Relaxed point defects in Ge5AlGaO13 (P-1)

Each is one defect in a periodic cell, named by the atoms that it adds and removes. Nearby atoms may have rearranged, and its site needn't be the most stable one. Unless it was free, the lattice is the bulk crystal's, which may come from another functional.

One interstitial H atom (Al6Ga6Ge30HO78, charge +1), relaxed in r2SCAN+rVV10:
121
Lattice="7.4085 -6.476 -0.0215 -8.4614 -6.5113 0.003 -0.0815 -1.3232 -10.7765" pbc="T T T"
Ge -2.215 -11.07 -10.777
Ge 2.02 -7.811 -10.788
O 1.538 -12.118 -10.689
O -0.592 -5.625 -10.686
O 4.701 -5.617 -10.682
O -1.105 -12.513 -10.272
O -3.227 -6.027 -10.259
O 2.059 -6.017 -10.252
O -6.983 -7.868 -9.741
O -1.702 -7.857 -9.739
O 3.59 -7.851 -9.749
O -4.346 -8.255 -9.263
O 0.954 -8.265 -9.27
O 6.243 -8.254 -9.292
Ge 0.44 -12.559 -9.199
Ge 4.683 -9.285 -9.173
Ge -1.677 -6.068 -9.184
Ge 3.609 -6.061 -9.181
Ge -5.903 -9.309 -9.137
Ge -0.618 -9.287 -9.149
O -2.167 -10.357 -9.011
O 3.133 -10.353 -9.043
O 0.998 -3.852 -9.013
O -4.824 -10.779 -8.576
O 0.46 -10.764 -8.582
O -1.658 -4.28 -8.579
O -0.109 -6.088 -8.157
O 5.182 -6.086 -8.16
O -5.438 -6.088 -8.078
O -0.644 -13.081 -7.751
O -2.761 -6.567 -7.715
O 2.543 -6.57 -7.711
Ge 2.052 -10.752 -7.601
Ge 0.948 -7.5 -7.56
Ge 6.228 -7.517 -7.577
Ge -3.252 -10.798 -7.541
Ge -4.339 -7.52 -7.542
Ge -0.085 -4.289 -7.541
O -5.872 -8.614 -7.386
O -0.582 -8.605 -7.393
O 4.699 -8.608 -7.411
O -3.284 -9.006 -6.798
O 2.003 -9.007 -6.825
O -0.113 -2.506 -6.797
O -1.715 -10.934 -6.424
O -3.9 -4.46 -6.401
O 1.441 -4.428 -6.424
Ga -0.485 -12.407 -6.048
Al 3.733 -9.083 -5.953
Ga -2.524 -5.812 -6.026
Ga 2.763 -5.781 -6.029
O -0.969 -4.883 -6.008
O 4.338 -4.88 -6.008
O 1.05 -11.313 -5.943
Al -1.563 -9.079 -5.948
Al 1.633 -2.604 -5.932
O 6.149 -6.886 -5.752
O -4.464 -6.896 -5.725
O 0.826 -6.886 -5.745
H 0.527 -10.457 -5.448
O -2 -7.43 -5.062
O 3.261 -7.411 -5.061
O -7.279 -7.447 -5.044
Al -2.789 -11.714 -4.855
O -0.113 -9.487 -4.855
Al 0.374 -5.215 -4.859
O -5.485 -9.446 -4.78
Ga -3.93 -8.516 -4.763
Al -4.88 -5.253 -4.831
O -2.337 -2.94 -4.787
Ga -0.76 -2.046 -4.765
Ga 1.408 -8.411 -4.746
O -2.565 -9.871 -4.384
O 2.662 -9.872 -4.385
O 0.566 -3.391 -4.369
O -1.052 -11.807 -3.993
O -3.171 -5.321 -3.987
O 2.118 -5.311 -3.995
O -5.874 -5.724 -3.395
O -0.585 -5.714 -3.403
O 4.712 -5.688 -3.404
Ge 2.094 -3.528 -3.25
Ge -1.084 -10.045 -3.232
Ge -7.403 -6.832 -3.228
Ge -2.116 -6.81 -3.243
Ge 3.183 -6.778 -3.237
Ge -3.204 -3.529 -3.249
O -3.698 -7.758 -3.074
O 1.594 -7.721 -3.054
O -0.536 -1.253 -3.084
O -1.022 -8.237 -2.698
O 4.232 -8.208 -2.655
O -6.347 -8.241 -2.63
O 0.495 -10.038 -2.224
O -1.631 -3.549 -2.215
O 3.665 -3.537 -2.212
O -2.171 -10.452 -1.777
O -4.287 -3.972 -1.78
O 1.008 -3.964 -1.779
Ge -0.551 -5.019 -1.652
Ge -4.777 -8.26 -1.604
Ge 0.512 -8.244 -1.606
Ge -5.839 -5.039 -1.638
Ge 4.737 -5.005 -1.645
Ge -1.602 -1.755 -1.613
O -7.409 -6.064 -1.519
O -2.111 -6.069 -1.524
O 3.174 -6.038 -1.522
O 5.827 -6.443 -1.066
O -4.755 -6.47 -1.049
O 0.528 -6.458 -1.045
O -3.228 -8.3 -0.529
O 2.061 -8.291 -0.537
O -0.052 -1.799 -0.539
O -5.863 -8.703 -0.103
O -0.583 -8.686 -0.117
O -2.691 -2.201 -0.113
Ge 3.171 -9.735 -0.041
Ge -3.188 -6.502 -0.006
Ge 7.397 -6.48 -0.027
Ge 1.044 -3.246 -0.008

One interstitial H atom (Al6Ga6Ge30HO78, charge -1), loosely relaxed in r2SCAN+rVV10:
121
Lattice="7.4085 -6.476 -0.0215 -8.4614 -6.5113 0.003 -0.0815 -1.3232 -10.7765" pbc="T T T"
Ge -4.288 -4.591 -10.771
Ge 0.982 -4.58 -10.767
O 1.579 -12.132 -10.687
Ge -3.249 -7.846 -10.749
O -0.567 -5.646 -10.663
O 4.75 -5.644 -10.704
O -1.009 -12.573 -10.337
O 2.068 -6.047 -10.29
O -3.189 -6.041 -10.246
O 3.615 -7.873 -9.772
O -6.948 -7.902 -9.706
O -1.693 -7.904 -9.7
O 0.971 -8.276 -9.284
O 6.273 -8.25 -9.287
Ge 0.488 -12.579 -9.187
Ge -0.562 -9.356 -9.171
Ge 4.715 -9.296 -9.156
O -4.339 -8.242 -9.23
Ge -1.661 -6.096 -9.151
Ge 3.611 -6.092 -9.222
O -1.883 -10.624 -9.11
Ge -5.869 -9.341 -9.112
O 3.166 -10.358 -9.023
O 0.982 -3.847 -9.016
O 0.569 -10.778 -8.614
O 3.5 -4.38 -8.627
O -1.627 -4.286 -8.578
H -3.277 -9.49 -8.167
O 5.179 -6.111 -8.18
O -5.365 -6.12 -8.106
O -0.087 -6.103 -8.145
O -0.612 -13.037 -7.73
O 2.552 -6.619 -7.735
O -2.734 -6.54 -7.688
Ge -3.236 -10.848 -7.599
Ge 0.958 -7.534 -7.556
Ge 6.275 -7.492 -7.567
Ge 2.082 -10.791 -7.537
Ge -0.068 -4.295 -7.531
O -5.83 -8.643 -7.354
O -0.575 -8.635 -7.401
O 4.741 -8.592 -7.411
Ge -4.309 -7.512 -7.438
O 2.032 -8.994 -6.809
O -0.08 -2.499 -6.802
O -1.739 -10.898 -6.402
O -3.299 -8.719 -6.408
O -3.811 -4.4 -6.402
O 1.459 -4.432 -6.42
Ga 2.782 -5.799 -6.076
Ga -0.401 -12.259 -6.034
O 1.163 -11.336 -6.009
Ga -2.521 -5.795 -5.975
O -0.944 -4.873 -6
O 4.332 -4.86 -6.036
Al 3.772 -9.054 -5.949
Al -1.57 -9.033 -5.9
Al 1.648 -2.602 -5.918
O 6.156 -6.866 -5.763
O 0.871 -6.886 -5.746
O -4.46 -6.773 -5.643
O -7.28 -7.425 -5.056
O 3.311 -7.391 -5.078
O -1.879 -7.305 -4.982
Al -2.779 -11.669 -4.884
Al 0.398 -5.225 -4.853
O -5.486 -9.435 -4.753
O -0.188 -9.404 -4.8
Ga 1.379 -8.497 -4.794
Al -4.904 -5.184 -4.827
O -2.298 -2.908 -4.775
Ga -0.727 -1.999 -4.773
Ga -3.954 -8.465 -4.699
O 2.702 -9.847 -4.373
O 0.578 -3.383 -4.371
O -2.58 -9.873 -4.316
O -1.019 -11.809 -4.004
O 2.13 -5.302 -3.983
O -3.153 -5.278 -3.938
O -5.843 -5.716 -3.38
O -0.545 -5.675 -3.368
O 4.736 -5.691 -3.421
Ge -1.047 -10.02 -3.27
Ge 3.197 -6.78 -3.271
Ge -7.376 -6.818 -3.245
Ge -2.074 -6.784 -3.218
Ge -3.173 -3.519 -3.24
Ge 2.103 -3.522 -3.241
O 1.614 -7.732 -3.103
O -0.504 -1.254 -3.074
O -3.665 -7.735 -3.03
O 4.252 -8.2 -2.651
O -6.314 -8.232 -2.633
O -1.023 -8.222 -2.643
O 0.531 -10.046 -2.239
O -1.608 -3.54 -2.192
O 3.686 -3.539 -2.206
O -2.124 -10.476 -1.797
O -4.253 -3.971 -1.762
O 1.022 -3.945 -1.768
Ge 4.768 -5.015 -1.662
Ge -4.752 -8.267 -1.582
Ge 0.555 -8.243 -1.646
Ge -5.809 -5.038 -1.634
Ge -0.526 -5.013 -1.629
Ge -1.582 -1.751 -1.611
O -7.361 -6.096 -1.519
O -2.081 -6.062 -1.491
O 3.203 -6.047 -1.544
O 0.575 -6.454 -1.072
O 5.862 -6.453 -1.07
O -4.726 -6.477 -1.024
O 2.11 -8.298 -0.563
O -3.204 -8.324 -0.489
O -0.035 -1.818 -0.534
O -0.496 -8.68 -0.181
Ge -2.035 -9.787 -0.058
O -5.86 -8.699 -0.108
O -2.658 -2.209 -0.102
Ge 2.123 -6.512 -0.03
Ge 0.039 -0.036 -0.004
